Relaxed structures from a DFT study of a vacancy of Zr next to interstitial H in ZrO2 (P21/c)

They can include metastable forms and reference structures, such as a clean host or a free molecule. Learned potentials proposed many of the starting structures, and made any amorphous part.

A periodic cell (HO96Zr47, charge -3), relaxed in HSE06:
144
Lattice="-4.2653 -10.3944 -5.2491 4.2653 -10.3944 5.2491 -11.1837 5.1972 5.2491" pbc="T T T"
Zr -3.387 -10.182 -3.755
O -4.965 -9.084 -2.691
O -4.505 -11.723 -2.46
O -4.475 -6.562 -2.516
O -2.616 -14.69 -1.829
O -7.783 -9.523 -1.812
O -2.601 -9.491 -1.845
O -2.626 -4.318 -1.835
Zr -6.051 -5.439 -1.552
Zr -6.058 -10.614 -1.51
Zr -3.817 -13.211 -1.096
Zr -8.966 -8.021 -1.094
Zr -3.806 -8.03 -1.098
O -2.083 -17.317 -0.801
O -7.259 -12.108 -0.793
O -2.125 -12.076 -0.783
O -12.381 -6.907 -0.797
O -7.238 -6.929 -0.809
O -2.104 -6.912 -0.792
O -5.381 -14.324 -0.134
O -0.251 -14.311 -0.122
O -10.525 -9.139 -0.118
O -5.392 -9.135 -0.099
O -0.221 -9.119 -0.129
O -10.496 -3.943 -0.126
O -5.39 -3.94 -0.131
O -0.25 -3.94 -0.125
O -0.144 -19.415 0.036
O -4.94 -11.66 0.141
O -10.058 -6.469 0.126
O -4.916 -6.46 0.104
O -3.058 -13.88 0.794
O -8.203 -8.678 0.806
O -3.066 -8.697 0.795
O -13.247 -3.58 0.763
O -8.199 -3.474 0.809
O -3.035 -3.496 0.754
Zr -1.304 -18.024 1.077
Zr -6.516 -12.794 1.098
Zr -1.336 -12.762 1.086
Zr -11.66 -7.574 1.096
Zr -6.484 -7.577 1.094
Zr -1.326 -7.6 1.099
Zr -11.647 -2.391 1.089
Zr -6.494 -2.366 1.103
Zr -1.296 -2.34 1.088
Zr -4.24 -15.381 1.522
Zr 0.904 -15.372 1.508
Zr -9.412 -10.177 1.54
Zr -4.263 -10.182 1.541
Zr -9.401 -4.981 1.526
Zr -4.227 -4.97 1.508
Zr 0.912 -4.966 1.511
Zr -4.251 0.221 1.527
Zr 1.018 -10.197 1.598
O -2.53 -16.463 1.82
O -7.693 -11.289 1.829
O -2.563 -11.299 1.838
O -7.67 -6.063 1.792
O -2.532 -6.095 1.822
O -7.695 -0.875 1.821
O -2.547 -0.891 1.836
O -12.822 -6.102 1.853
O -5.801 -14.253 2.5
O -0.682 -14.275 2.494
O -5.832 -9.056 2.509
O -0.775 -9.058 2.495
O -10.968 -9.033 2.512
O -10.955 -3.863 2.505
O -5.805 -3.863 2.486
O -0.665 -3.853 2.494
O -5.829 1.342 2.507
O -0.235 -11.764 2.741
O -10.49 -6.515 2.748
O -5.346 -6.537 2.71
O -0.204 -6.539 2.738
O -5.379 -1.333 2.748
O -5.334 -16.932 2.754
O -10.511 -11.666 2.766
O -5.375 -11.731 2.76
O -10.51 -1.34 2.753
O -8.603 -14.707 3.416
O -3.491 -14.708 3.432
O -8.647 -9.515 3.414
O -3.514 -9.522 3.429
O -8.641 -4.318 3.428
O -3.479 -4.303 3.393
O -8.662 0.913 3.41
O 1.491 -9.585 3.465
Zr -6.93 -15.816 3.715
Zr -12.083 -10.615 3.735
Zr -6.951 -10.63 3.739
Zr -1.77 -10.596 3.71
Zr -12.072 -5.411 3.729
Zr -6.922 -5.428 3.708
Zr -1.771 -5.43 3.714
Zr -12.08 -0.222 3.725
Zr -6.964 -0.204 3.722
Zr 0.42 -13.244 4.135
H 2.231 -11.196 4.089
Zr 0.481 -8.07 4.134
Zr -4.706 -8.014 4.15
Zr -9.912 2.471 4.129
Zr -9.889 -13.277 4.152
Zr -4.685 -13.208 4.153
Zr -9.832 -8.005 4.157
Zr -9.838 -2.821 4.161
Zr -4.698 -2.835 4.157
O 2.134 -12.1 4.445
O -8.087 -6.961 4.371
O -2.979 -6.914 4.433
O -8.129 -1.702 4.439
O -8.143 -12.106 4.46
O -2.976 -12.104 4.455
O -6.25 -9.15 5.129
O -1.126 -9.14 5.141
O -6.275 -3.936 5.098
O -5.795 -6.448 5.296
O -5.801 -11.666 5.378
O -0.657 -11.663 5.37
O -10.947 -11.618 5.361
O -10.976 -6.47 5.355
O -0.674 -6.442 5.375
O -10.95 -1.261 5.366
O -5.797 -1.265 5.375
O -10.844 3.811 5.517
O -9.079 -8.728 6.018
O -3.938 -8.676 6.038
O -3.925 -3.512 6.015
O -9.054 1.67 6.033
O 1.187 -8.661 6.087
O -9.082 -3.448 6.063
Zr -2.226 -7.563 6.344
Zr -7.357 -7.542 6.369
Zr -7.348 -2.375 6.37
Zr -5.151 -10.153 6.79
Zr -5.194 -5.006 6.821
O -8.598 -6.15 6.893
O -8.589 -11.32 7.09
O -3.368 -6.057 7.059
O -8.57 -0.883 7.088
O -6.562 -3.731 7.686
O -6.762 -9.099 7.76
O -6.042 -6.652 7.837

A periodic cell (HO96Zr47, charge -3), relaxed in DD-r2SCAN (20.6% exact exchange):
144
Lattice="-4.2734 -10.3983 -5.2344 4.2734 -10.3983 5.2344 -11.1317 5.1992 5.2344" pbc="T T T"
Zr -3.395 -10.19 -3.744
O -4.968 -9.082 -2.677
O -4.495 -11.726 -2.458
O -4.464 -6.563 -2.513
O -2.633 -14.719 -1.8
O -7.785 -9.549 -1.785
O -2.619 -9.518 -1.816
O -2.642 -4.342 -1.807
Zr -6.046 -10.613 -1.503
Zr -6.038 -5.435 -1.543
Zr -3.812 -13.209 -1.091
Zr -8.946 -8.018 -1.089
Zr -3.802 -8.027 -1.093
O -2.064 -17.345 -0.818
O -7.224 -12.136 -0.809
O -2.104 -12.105 -0.8
O -7.203 -6.956 -0.825
O -12.332 -6.932 -0.811
O -2.085 -6.937 -0.81
O -5.373 -14.332 -0.125
O -0.255 -14.32 -0.113
O -10.501 -9.144 -0.109
O -5.384 -9.14 -0.091
O -0.227 -9.126 -0.12
O -10.475 -3.945 -0.118
O -5.382 -3.942 -0.122
O -0.256 -3.943 -0.116
O -0.154 -19.429 0.036
O -4.917 -11.662 0.136
O -10.021 -6.467 0.12
O -4.895 -6.459 0.1
O -3.063 -13.86 0.815
O -8.195 -8.655 0.828
O -3.072 -8.674 0.815
O -13.226 -3.553 0.787
O -3.039 -3.472 0.77
O -8.191 -3.448 0.831
Zr -1.299 -18.034 1.077
Zr -6.492 -12.804 1.097
Zr -1.326 -12.77 1.085
Zr -11.62 -7.58 1.095
Zr -6.462 -7.583 1.095
Zr -1.317 -7.606 1.097
Zr -11.607 -2.395 1.086
Zr -6.469 -2.371 1.101
Zr -1.288 -2.344 1.085
Zr -4.223 -15.392 1.518
Zr 0.906 -15.382 1.506
Zr -9.381 -10.186 1.538
Zr -4.246 -10.19 1.538
Zr -9.369 -4.986 1.523
Zr -4.211 -4.976 1.506
Zr 0.912 -4.973 1.51
Zr -4.235 0.218 1.523
Zr 1.022 -10.202 1.592
O -2.498 -16.444 1.797
O -7.646 -11.267 1.804
O -2.53 -11.278 1.814
O -12.763 -6.08 1.83
O -2.501 -6.072 1.798
O -7.622 -6.036 1.767
O -7.647 -0.85 1.797
O -2.518 -0.868 1.811
O -5.782 -14.256 2.5
O -0.677 -14.276 2.497
O -5.812 -9.057 2.51
O -0.769 -9.054 2.496
O -10.934 -9.034 2.514
O -10.921 -3.861 2.505
O -5.787 -3.861 2.489
O -0.661 -3.849 2.495
O -5.809 1.346 2.508
O -5.303 -16.94 2.74
O -0.212 -11.768 2.725
O -5.341 -11.737 2.747
O -10.443 -6.519 2.735
O -5.313 -6.54 2.699
O -0.185 -6.542 2.725
O -10.462 -1.341 2.739
O -5.345 -1.335 2.735
O -10.464 -11.673 2.754
O -8.583 -14.733 3.429
O -3.486 -14.738 3.446
O -8.63 -9.547 3.431
O -3.505 -9.548 3.441
O -8.623 -4.347 3.445
O -3.472 -4.325 3.403
O -8.638 0.891 3.421
O 1.481 -9.613 3.474
Zr -6.896 -15.816 3.705
Zr -12.032 -10.612 3.726
Zr -6.916 -10.628 3.73
Zr -1.748 -10.594 3.701
Zr -12.023 -5.407 3.72
Zr -6.889 -5.424 3.703
Zr -1.749 -5.426 3.705
Zr -12.03 -0.216 3.716
Zr -6.926 -0.198 3.714
Zr -9.85 -13.276 4.142
Zr -4.657 -13.207 4.143
Zr 0.434 -13.242 4.125
H 2.265 -11.216 4.071
Zr 0.496 -8.069 4.123
Zr -9.787 -8.001 4.146
Zr -4.676 -8.011 4.139
Zr -4.671 -2.831 4.148
Zr -9.867 2.473 4.12
Zr -9.795 -2.815 4.15
O -8.022 -7 4.328
O -8.084 -12.134 4.428
O -2.932 -12.132 4.423
O 2.174 -12.128 4.399
O -2.937 -6.937 4.403
O -8.07 -1.727 4.405
O -6.22 -9.153 5.123
O -1.111 -9.144 5.134
O -6.246 -3.939 5.094
O -0.624 -11.665 5.349
O -10.888 -11.623 5.344
O -10.914 -6.469 5.337
O -5.75 -6.448 5.28
O -10.893 -1.257 5.344
O -5.755 -11.666 5.357
O -0.643 -6.443 5.354
O -5.753 -1.263 5.356
O -10.786 3.817 5.495
O -9.05 -8.695 6.03
O -3.919 -8.657 6.04
O -3.908 -3.491 6.02
O -9.02 1.693 6.039
O 1.189 -8.639 6.09
O -9.06 -3.411 6.071
Zr -2.196 -7.569 6.328
Zr -7.307 -7.55 6.351
Zr -7.305 -2.381 6.355
Zr -5.11 -10.162 6.771
O -8.503 -6.095 6.819
Zr -5.161 -5.01 6.808
O -8.519 -11.296 7.049
O -3.321 -6.039 7.023
O -8.5 -0.856 7.049
O -6.716 -9.099 7.746
O -6.526 -3.731 7.674
O -5.993 -6.658 7.817

A periodic cell (HO96Zr47, charge -3), relaxed in r2SCAN:
144
Lattice="-4.2817 -10.4501 -5.2588 4.2817 -10.4501 5.2588 -11.1779 5.2251 5.2588" pbc="T T T"
Zr -3.405 -10.237 -3.763
O -4.985 -9.127 -2.692
O -4.504 -11.785 -2.47
O -4.473 -6.597 -2.524
O -2.641 -14.796 -1.803
O -7.809 -9.599 -1.79
O -2.626 -9.57 -1.819
O -2.649 -4.366 -1.81
Zr -6.063 -10.67 -1.508
Zr -6.056 -5.467 -1.549
Zr -3.826 -13.28 -1.099
Zr -8.979 -8.062 -1.096
Zr -3.815 -8.072 -1.101
O -2.07 -17.436 -0.828
O -7.248 -12.199 -0.818
O -2.109 -12.17 -0.809
O -12.374 -6.97 -0.82
O -7.228 -6.993 -0.833
O -2.09 -6.975 -0.819
O -5.395 -14.404 -0.127
O -0.26 -14.393 -0.115
O -10.542 -9.19 -0.11
O -5.407 -9.186 -0.093
O -0.23 -9.173 -0.12
O -10.516 -3.966 -0.12
O -5.405 -3.963 -0.123
O -0.26 -3.962 -0.118
O -0.16 -19.528 0.031
O -4.931 -11.719 0.137
O -10.054 -6.498 0.122
O -4.909 -6.49 0.101
O -3.075 -13.926 0.823
O -8.224 -8.696 0.837
O -3.083 -8.714 0.824
O -13.276 -3.566 0.796
O -8.221 -3.463 0.839
O -3.05 -3.488 0.778
Zr -1.302 -18.12 1.084
Zr -6.515 -12.864 1.104
Zr -1.33 -12.83 1.092
Zr -11.661 -7.613 1.103
Zr -6.484 -7.616 1.102
Zr -1.32 -7.639 1.105
Zr -11.648 -2.402 1.094
Zr -6.492 -2.379 1.109
Zr -1.293 -2.35 1.09
Zr -4.242 -15.464 1.523
Zr 0.905 -15.453 1.511
Zr -9.417 -10.232 1.543
Zr -4.264 -10.236 1.542
Zr -9.406 -5.007 1.528
Zr -4.23 -4.996 1.511
Zr 0.912 -4.993 1.515
Zr -4.255 0.223 1.528
Zr 1.023 -10.249 1.596
O -2.509 -16.524 1.8
O -7.676 -11.321 1.808
O -2.54 -11.33 1.817
O -12.81 -6.105 1.832
O -7.652 -6.064 1.771
O -2.512 -6.1 1.802
O -7.677 -0.852 1.801
O -2.529 -0.869 1.815
O -5.809 -14.327 2.511
O -0.687 -14.347 2.507
O -10.979 -9.079 2.524
O -5.838 -9.101 2.521
O -0.775 -9.099 2.507
O -10.966 -3.879 2.517
O -5.815 -3.88 2.5
O -0.67 -3.867 2.505
O -5.836 1.353 2.519
O -0.212 -11.828 2.739
O -10.48 -6.553 2.75
O -5.332 -6.574 2.713
O -0.185 -6.576 2.739
O -5.363 -1.343 2.749
O -5.323 -17.025 2.754
O -5.36 -11.797 2.76
O -10.501 -11.734 2.768
O -10.5 -1.348 2.753
O -8.62 -14.809 3.449
O -3.488 -4.35 3.423
O -8.674 0.893 3.442
O -3.502 -14.814 3.466
O 1.486 -9.669 3.494
O -8.665 -9.597 3.452
O -3.521 -9.598 3.461
O -8.658 -4.371 3.466
Zr -6.924 -15.899 3.724
Zr -12.079 -10.67 3.746
Zr -6.943 -10.687 3.75
Zr -1.756 -10.652 3.72
Zr -6.916 -5.456 3.721
Zr -1.757 -5.458 3.723
Zr -12.068 -5.438 3.739
Zr -12.075 -0.221 3.736
Zr -6.954 -0.204 3.733
Zr 0.428 -13.312 4.143
H 2.249 -11.265 4.094
Zr 0.492 -8.116 4.14
Zr -9.91 2.483 4.137
Zr -9.892 -13.346 4.16
Zr -4.681 -13.278 4.16
Zr -4.7 -8.056 4.156
Zr -9.83 -8.046 4.162
Zr -9.837 -2.834 4.167
Zr -4.695 -2.85 4.165
O -8.057 -7.036 4.345
O -8.118 -12.198 4.445
O -2.948 -12.195 4.439
O 2.175 -12.189 4.416
O -2.953 -6.974 4.419
O -8.104 -1.74 4.421
O -6.253 -9.199 5.146
O -6.278 -3.96 5.118
O -1.124 -9.191 5.157
O -5.773 -6.48 5.306
O -10.929 -11.681 5.37
O -5.778 -11.723 5.383
O -0.631 -11.722 5.375
O -10.956 -6.501 5.363
O -0.648 -6.475 5.38
O -10.934 -1.262 5.37
O -5.777 -1.268 5.382
O -10.83 3.839 5.518
O -9.09 -8.734 6.063
O -3.941 -8.697 6.072
O 1.187 -8.682 6.121
O -3.93 -3.506 6.053
O -9.1 -3.425 6.105
O -9.06 1.706 6.073
Zr -7.338 -7.583 6.382
Zr -2.209 -7.601 6.36
Zr -7.337 -2.387 6.386
Zr -5.139 -10.207 6.801
O -8.539 -6.119 6.848
Zr -5.191 -5.031 6.836
O -8.558 -11.347 7.077
O -3.344 -6.066 7.052
O -8.539 -0.857 7.077
O -6.568 -3.753 7.711
O -6.753 -9.141 7.782
O -6.023 -6.687 7.856
